Relaxed crystal structures

Ge3SiO8 (P3221), relaxed in r2SCAN:
{"group": "P3_221", "cell": {"a": 9.944, "c": 5.6}, "sites": [["Ge", "3a", 0.2703, 0, "2/3"], ["Ge", "6c", 0.2274, 0.73, 0.0142], ["Si", "3a", 0.7774, 0, "2/3"], ["O", "6c", 0.0523, 0.7101, 0.109], ["O", "6c", 0.0579, 0.1987, 0.0944], ["O", "6c", 0.1476, 0.4494, 0.4339], ["O", "6c", 0.1943, 0.5485, 0.9233]]}

Ca3Al3NbSi2O14 (P321), relaxed in r2SCAN:
{"group": "P321", "cell": {"a": 8.011, "c": 4.911}, "sites": [["Ca", "3e", 0.4232, 0, 0], ["Al", "3f", 0.7435, 0, 0.5], ["Nb", "1a", 0, 0, 0], ["Si", "2d", "1/3", "2/3", 0.4558], ["O", "2d", "1/3", "2/3", 0.7812], ["O", "6g", 0.0905, 0.2269, 0.7579], ["O", "6g", 0.155, 0.6835, 0.3197]]}

Sr3Al3NbSi2O14 (P321), relaxed in r2SCAN:
{"group": "P321", "cell": {"a": 8.229, "c": 5.009}, "sites": [["Sr", "3e", 0.426, 0, 0], ["Al", "3f", 0.7421, 0, 0.5], ["Nb", "1a", 0, 0, 0], ["Si", "2d", "1/3", "2/3", 0.4708], ["O", "2d", "1/3", "2/3", 0.7896], ["O", "6g", 0.1026, 0.2231, 0.7632], ["O", "6g", 0.1649, 0.6938, 0.3412]]}
